Relaxed point defects in InSnTe2 (R-3m)

Each is one defect in a periodic cell, named by the atoms that it adds and removes. Nearby atoms may have rearranged, and its site needn't be the most stable one. Unless it was free, the lattice is the bulk crystal's, which may come from another functional.

One interstitial H atom (HIn8Sn8Te16), relaxed in r2SCAN with the lattice free:
33
Lattice="-4.4684 -7.8396 -0.0534 -8.9405 0.0022 -0.0003 22.3476 12.9618 -14.6053" pbc="T T T"
In 15.643 9.083 -14.593
In 17.954 12.899 -14.579
In 22.273 12.898 -14.577
H 20.119 9.985 -14.325
Te 11.174 6.533 -12.682
Te 15.644 6.535 -12.623
Te 13.474 10.441 -12.542
Te 17.816 10.438 -12.544
Sn 11.177 3.695 -10.899
Sn 6.705 3.859 -10.949
Sn 8.928 7.819 -10.948
Sn 13.421 7.818 -10.947
Te 2.236 1.344 -8.955
Te 6.706 1.372 -8.968
Te 4.503 5.247 -8.984
Te 8.909 5.245 -8.986
In 11.175 6.497 -7.356
In 4.473 2.653 -7.29
In 8.938 2.652 -7.289
In 6.707 6.44 -7.332
Te -0.003 0.065 -5.618
Te 4.474 0.065 -5.617
Te 2.234 3.958 -5.576
Te 6.705 3.991 -5.582
Sn -2.233 1.123 -3.849
Sn -4.487 -2.595 -3.656
Sn 0.021 -2.597 -3.656
Sn 2.237 1.273 -3.729
Te -2.234 -1.215 -2.075
Te -8.944 -5.19 -1.961
Te -4.463 -5.191 -1.96
Te -6.704 -1.256 -1.939
In -11.173 -4.605 -0.276
